Relaxed structures: K0.5Na0.5NbO3/La0.5Y0.5ScO3 on LaScO3(001)

Each layer is strained to the substrate's lattice, and an alloy is one ordered cell. In a superlattice, the layers' middles were held while the interfaces relaxed.

A superlattice of the two layers (K5La7Na6Nb11O72Sc13Y6), relaxed in r2SCAN:
120
Lattice="5.733 0 0 0 5.733 0 0 0 47.4403" pbc="T T T"
Sc 2.953 2.911 0.013
Nb 5.677 5.723 0.041
O 4.134 1.068 0.059
O 4.709 3.978 0.173
K 2.852 0.047 2.045
O 2.639 2.819 2.036
O 0.192 5.71 1.956
Na 0.07 3.102 2.17
O 4.334 1.422 3.889
Nb 2.854 3.054 3.914
O 4.301 4.269 3.862
Nb 0.012 0.196 3.981
O 1.397 1.426 4.049
O 1.426 4.284 4.031
K 2.874 0.049 5.944
O 2.915 2.849 5.934
O 5.683 5.67 5.916
Na 5.726 3.048 6
Nb 0 0 7.887
O 1.421 1.446 7.885
O 4.312 1.446 7.889
Nb 2.866 2.866 7.887
O 1.421 4.287 7.885
O 4.312 4.287 7.89
O 0.003 0 9.859
K 2.866 0 9.859
Na 0.002 2.868 9.859
O 2.862 2.866 9.859
Nb 0 0 11.831
O 1.421 1.446 11.834
O 4.312 1.446 11.829
Nb 2.866 2.866 11.831
O 1.421 4.287 11.833
O 4.312 4.287 11.828
K 2.867 0 13.803
O 5.73 0 13.803
O 2.871 2.867 13.803
Na 5.731 2.865 13.803
O 1.402 1.426 15.704
O 1.417 4.259 15.718
Nb 0.007 0.194 15.773
O 4.326 1.43 15.821
Nb 2.844 3.04 15.777
O 4.278 4.258 15.84
Na 0.07 3.172 17.597
K 2.849 0.089 17.688
O 2.648 2.802 17.738
O 0.15 5.664 17.732
O 4.438 4.153 19.421
O 4.225 1.286 19.569
Nb 5.713 0.162 19.714
Nb 2.96 3.064 19.698
O 1.369 1.441 19.949
O 1.644 4.416 19.931
O 3.292 2.782 21.565
O 5.337 5.522 21.564
La 2.839 0.284 21.781
Na 0.023 3.066 21.82
O 1.291 1.613 23.193
O 1.851 4.66 23.353
Sc 2.829 2.87 23.687
Sc 0.074 5.699 23.677
O 4.085 1.166 23.972
O 4.611 4.001 24.191
O 0.572 0.333 25.649
Y 5.64 2.579 25.642
O 2.137 3.035 25.648
La 2.939 5.483 25.608
O 4.617 3.985 27.128
O 4.048 1.184 27.167
Sc 0.01 0.006 27.625
Sc 2.869 2.878 27.626
O 1.131 1.76 28.144
O 1.717 4.588 28.054
La 2.822 0.273 29.609
O 3.594 2.686 29.611
Y 0.074 3.161 29.606
O 5.156 5.397 29.611
O 1.114 1.764 31.091
O 1.716 4.587 31.174
Sc 0 0 31.594
Sc 2.866 2.866 31.594
O 4.017 1.146 32.014
O 4.619 3.969 32.097
O 0.576 0.341 33.575
Y 5.662 2.575 33.575
O 2.144 3.044 33.575
La 2.909 5.462 33.575
O 4.017 1.146 35.136
O 4.619 3.969 35.053
Sc 0 0 35.556
Sc 2.866 2.866 35.556
O 1.716 4.587 35.975
O 1.114 1.764 36.059
La 2.824 0.271 37.536
O 3.589 2.689 37.536
Y 0.071 3.158 37.536
O 5.157 5.392 37.536
O 1.115 1.763 39.009
O 1.714 4.587 39.101
Sc 0 0.005 39.513
Sc 2.863 2.865 39.515
O 4.025 1.157 39.947
O 4.612 3.977 40.025
O 0.576 0.351 41.497
Y 5.651 2.579 41.492
O 2.135 3.03 41.493
La 2.911 5.453 41.5
O 4.619 3.965 42.984
O 4.006 1.126 43.084
Sc 2.846 2.854 43.476
Sc 0.013 5.723 43.458
O 1.74 4.603 43.841
O 1.109 1.755 44.025
La 2.821 0.233 45.439
O 3.535 2.715 45.44
Y 0.038 3.128 45.534
O 5.241 5.403 45.462
O 1.187 1.501 46.977
O 1.591 4.438 46.971
